Relaxed surfaces of BaPtTeO6 (P312)

Miller indices refer to the conventional cell with roughly a = 5.3 Å, c = 5.9 Å. A slab's termination, or an adsorbate's site, needn't be the most stable one. Unless it was free, the lattice is the bulk crystal's, which may come from another functional.

A (0001) slab (6 Ba, 36 O, 6 Pt and 6 Te atoms), relaxed in r2SCAN:
54
Lattice="5.2555 0 0 0 9.1028 0 0 0 33.2934" pbc="T T F"
Ba 5.242 0.028 8.335
O 3.231 0.05 9.682
O 1.033 1.678 9.747
O 3.6 2.787 9.708
O 0.697 4.577 9.743
O 3.643 6.26 9.679
O 0.933 7.394 9.715
Pt 0.004 3.042 10.818
Te 5.23 6.023 10.77
Pt 2.62 7.574 10.8
Te 2.648 1.56 10.851
O 1.953 0.07 11.887
O 4.268 1.631 11.903
O 1.709 2.864 11.917
O 4.563 4.576 11.901
O 1.58 6.244 11.889
O 4.305 7.368 11.875
Ba 2.616 4.598 13.732
Ba 0.01 9.056 13.732
O 3.295 0.044 15.55
O 0.998 1.667 15.55
O 3.548 2.845 15.554
O 0.674 4.597 15.569
O 3.665 6.228 15.569
O 0.958 7.372 15.564
Te 2.614 1.516 16.63
Pt 5.241 3.034 16.641
Te 0.014 6.068 16.663
Pt 2.642 7.585 16.653
O 1.954 0.045 17.725
O 4.218 1.676 17.725
O 1.67 2.821 17.729
O 4.588 4.596 17.744
O 1.629 6.218 17.744
O 4.335 7.397 17.74
Ba 0.011 0.047 19.562
Ba 2.618 4.505 19.562
O 3.321 0.024 21.392
O 1.047 1.693 21.405
O 3.578 2.817 21.419
O 0.675 4.622 21.406
O 3.616 6.182 21.39
O 0.919 7.416 21.377
Te 5.236 6.111 22.442
Te 2.653 1.472 22.524
Pt 0.007 3.022 22.493
Pt 2.624 7.593 22.476
O 1.594 6.229 23.546
O 1.931 0.025 23.55
O 4.24 1.708 23.615
O 1.695 2.843 23.578
O 4.652 4.601 23.612
O 4.283 7.338 23.585
Ba 2.641 4.58 24.958

A (0001) slab (3 Ba, 18 O, 3 Pt and 3 Te atoms), relaxed in r2SCAN with the first 9 atoms held:
27
Lattice="5.2555 0 0 -2.6278 4.5514 0 0 0 31.4652" pbc="T T F"
Ba 0 0 13.731
O 3.298 0.045 15.559
O 1.018 1.672 15.559
O 3.567 2.834 15.559
Te 2.628 1.517 16.647
Pt 0 3.034 16.647
O 1.957 0.045 17.734
O 4.238 1.672 17.734
O 1.689 2.834 17.734
Ba 0 0 8.078
O 3.257 0.072 9.548
O 1.062 1.695 9.548
O 3.565 2.784 9.548
Te 2.628 1.517 10.729
Pt 0 3.034 10.67
O 1.924 0.052 11.759
O 4.249 1.64 11.759
O 1.711 2.859 11.759
Ba 0 0 19.679
O 3.249 0.049 21.368
O 1.045 1.713 21.368
O 3.589 2.79 21.368
Te 2.628 1.517 22.548
Pt 0 3.034 22.466
O -0.969 1.678 23.526
O 1.658 2.873 23.526
O -0.69 4.551 23.526

A (11-22) slab (6 Ba, 36 O, 6 Pt and 6 Te atoms), relaxed in r2SCAN:
54
Lattice="7.85 0 0 0 9.1028 0 0 0 28.0121" pbc="T T F"
O 3.769 9.04 8.242
O 2.119 6.788 8.717
O 2.013 1.791 9.156
Pt 3.81 1.652 9.337
Ba 0.257 8.776 9.372
Te 3.596 7.592 9.486
O 5.702 1.697 9.602
O 5.576 7.607 9.695
O 6.267 4.585 9.803
O 3.887 5.966 10.54
O 3.907 3.155 10.641
Ba 1.643 4.604 10.76
O 2.739 8.505 10.824
Te 5.803 3.153 11.021
Pt 5.776 6.128 11.046
O 7.67 2.824 11.463
O 7.708 6.496 11.536
O 7.702 0.043 11.839
O 5.651 4.577 12.295
O 5.539 1.817 12.425
O 5.555 7.436 12.579
Pt 7.438 1.595 13.037
Te 7.435 7.678 13.079
Ba 3.595 0.109 13.152
O 1.514 1.735 13.593
O 1.454 7.586 13.576
O 1.781 4.601 13.703
O 7.016 0.049 14.309
O 7.343 3.034 14.436
O 7.282 6.286 14.419
Te 1.361 3.127 14.934
Ba 5.202 4.661 14.861
Pt 1.359 6.146 14.975
O 3.241 2.885 15.433
O 3.257 6.369 15.587
O 3.145 0.025 15.717
O 1.094 4.594 16.173
O 1.088 1.945 16.476
O 1.127 7.375 16.549
Pt 3.02 1.577 16.966
Te 2.993 7.704 16.991
O 6.058 3.954 17.188
Ba 7.153 0.052 17.252
O 4.889 7.706 17.371
O 4.909 1.415 17.473
O 2.529 0.034 18.209
O 3.22 3.056 18.317
O 3.095 6.248 18.41
Te 5.2 3.04 18.526
Ba 0.69 4.224 18.64
Pt 4.986 6.204 18.675
O 6.783 6.342 18.856
O 6.677 2.237 19.295
O 5.027 4.489 19.77

A (11-22) slab (6 Ba, 36 O, 6 Pt and 6 Te atoms), relaxed in r2SCAN:
54
Lattice="7.85 0 0 0 9.1028 0 0 0 28.0121" pbc="T T F"
O 3.887 9.073 8.249
O 2.15 6.857 8.657
O 2.008 1.844 9.136
Pt 3.802 1.652 9.318
Ba 0.245 8.84 9.378
Te 3.62 7.6 9.486
O 5.727 1.723 9.597
O 5.594 7.594 9.7
O 6.257 4.573 9.806
O 3.88 5.966 10.526
O 3.9 3.135 10.652
Ba 1.642 4.589 10.773
O 2.75 8.522 10.807
Te 5.799 3.131 11.014
Pt 5.774 6.111 11.049
O 7.668 2.812 11.467
O 7.703 6.472 11.545
O 7.7 0.027 11.843
O 5.641 4.559 12.291
O 5.535 1.807 12.429
O 5.553 7.422 12.583
Pt 7.435 1.582 13.04
Te 7.431 7.663 13.082
Ba 3.596 0.1 13.156
O 1.514 1.721 13.589
O 1.453 7.573 13.574
O 1.782 4.586 13.7
O 7.014 0.035 14.312
O 7.344 3.022 14.438
O 7.283 6.273 14.423
Te 1.365 3.111 14.93
Ba 5.2 4.651 14.856
Pt 1.362 6.133 14.972
O 3.244 2.871 15.43
O 3.261 6.359 15.583
O 3.155 0.008 15.721
O 1.096 4.578 16.169
O 1.093 1.921 16.467
O 1.128 7.363 16.545
Pt 3.022 1.559 16.963
Te 2.997 7.683 16.998
Ba 7.154 0.037 17.24
O 6.046 3.971 17.205
O 4.896 7.686 17.36
O 4.916 1.415 17.486
O 2.54 0.022 18.206
O 3.202 3.043 18.312
O 3.069 6.275 18.415
Te 5.176 3.048 18.526
Ba 0.701 4.288 18.634
Pt 4.995 6.203 18.694
O 6.789 6.396 18.876
O 6.646 2.306 19.355
O 4.909 4.522 19.763

A (10-11) slab (3 Ba, 18 O, 3 Pt and 3 Te atoms), relaxed in r2SCAN with the first 9 atoms held:
27
Lattice="5.2555 0 0 2.6278 7.3971 0 0 0 25.2813" pbc="T T F"
O 3.567 2.181 11.54
O 4.585 4.98 11.488
Pt 5.256 3.161 12.051
O 1.018 1.466 12.455
Ba 2.628 6.393 12.649
O 1.689 3.895 12.878
Te 2.628 2.228 13.247
O 3.298 0.465 13.738
O 4.238 3.18 13.793
O 6.147 5.379 8.002
O 4.846 0.582 8.068
Pt 2.563 6.277 8.715
O 3.562 4.413 8.903
Ba 2.665 1.857 8.956
Te 5.192 5.066 9.643
O 4.329 6.833 9.576
O 5.853 3.254 10.115
O 6.899 5.773 10.361
O 3.613 6.771 15.036
O 1.983 2.166 15.114
Pt 2.662 0.335 15.652
O 6.233 6.023 16.044
Ba 5.185 3.536 16.192
O 4.341 0.987 16.523
Te 2.716 6.673 16.706
O 3.098 4.973 17.289
O 1.623 0.228 17.412

A (10-12) slab (10 Ba, 60 O, 10 Pt and 10 Te atoms), relaxed in r2SCAN with the first 36 atoms held:
90
Lattice="10.511 0 0 0 10.8103 0 0 0 28.0889" pbc="T T F"
O 0.671 8.002 11.87
O 5.926 8.002 11.87
Te 0 9.828 11.992
Te 5.256 9.828 11.992
O 4.316 0.713 12.197
O 9.572 0.713 12.197
Ba 0 3.145 12.81
Ba 5.256 3.145 12.81
O 3.567 6.518 12.821
O 8.822 6.518 12.821
O 1.61 10.545 12.824
O 6.865 10.545 12.824
O 1.018 5.54 13.448
O 6.273 5.54 13.448
Pt 0 7.273 13.628
Pt 5.256 7.273 13.628
O 4.585 9.175 13.701
O 9.84 9.175 13.701
O 3.298 4.17 14.325
O 8.554 4.17 14.325
Te 2.628 5.996 14.447
Te 7.883 5.996 14.447
O 1.689 7.691 14.652
O 6.944 7.691 14.652
O 0.939 2.685 15.276
O 6.195 2.685 15.276
O 4.238 6.713 15.279
O 9.493 6.713 15.279
Ba 2.628 10.123 15.265
Ba 7.883 10.123 15.265
O 3.646 1.707 15.903
O 8.901 1.707 15.903
Pt 2.628 3.441 16.083
Pt 7.883 3.441 16.083
O 1.957 5.343 16.156
O 7.213 5.343 16.156
Ba 0.051 0.496 8.247
O 8.621 3.988 8.27
O 3.378 4.074 8.312
O 6.062 2.72 8.725
O 0.836 2.762 8.668
O 5.006 6.314 9.116
O 10.133 6.32 9.118
Pt 10.335 4.49 9.245
O 2.985 1.118 9.275
O 8.395 1.101 9.338
Pt 5.125 4.474 9.275
Te 2.502 2.984 9.647
Te 7.701 2.955 9.645
Ba 7.745 7.027 10.209
O 1.571 4.587 10.333
Ba 2.652 6.989 10.271
O 6.856 4.578 10.366
O 0.944 10.319 10.35
O 6.192 10.311 10.373
O 4.205 3.269 10.538
O 9.453 3.272 10.508
O 8.933 9.363 10.946
O 3.634 9.362 11.016
Pt 2.626 0.309 11.139
Pt 7.858 0.281 11.15
O 1.88 2.142 11.307
O 7.155 2.119 11.328
O 0.71 0.334 16.825
O 6.026 0.359 16.826
Te 0.029 2.163 16.915
Te 5.241 2.156 16.909
O 4.329 3.858 17.103
O 9.546 3.839 17.174
Ba -0.001 6.275 17.603
Ba 5.142 6.281 17.609
O 8.879 9.618 17.631
O 3.672 9.714 17.619
O 1.599 2.892 17.746
O 6.859 2.926 17.751
O 6.266 8.605 18.345
O 1.025 8.658 18.276
Pt 0.052 10.354 18.545
Pt 5.336 10.379 18.545
O 9.817 1.437 18.623
O 4.701 1.476 18.657
O 8.361 7.147 19.226
O 3.069 7.285 19.226
Te 8.002 8.945 19.169
Te 2.741 9.087 19.162
O 7.008 10.623 19.631
O 1.709 10.666 19.611
Ba 7.814 2.138 19.865
O 4.297 9.659 20.141
O 9.522 9.619 20.158
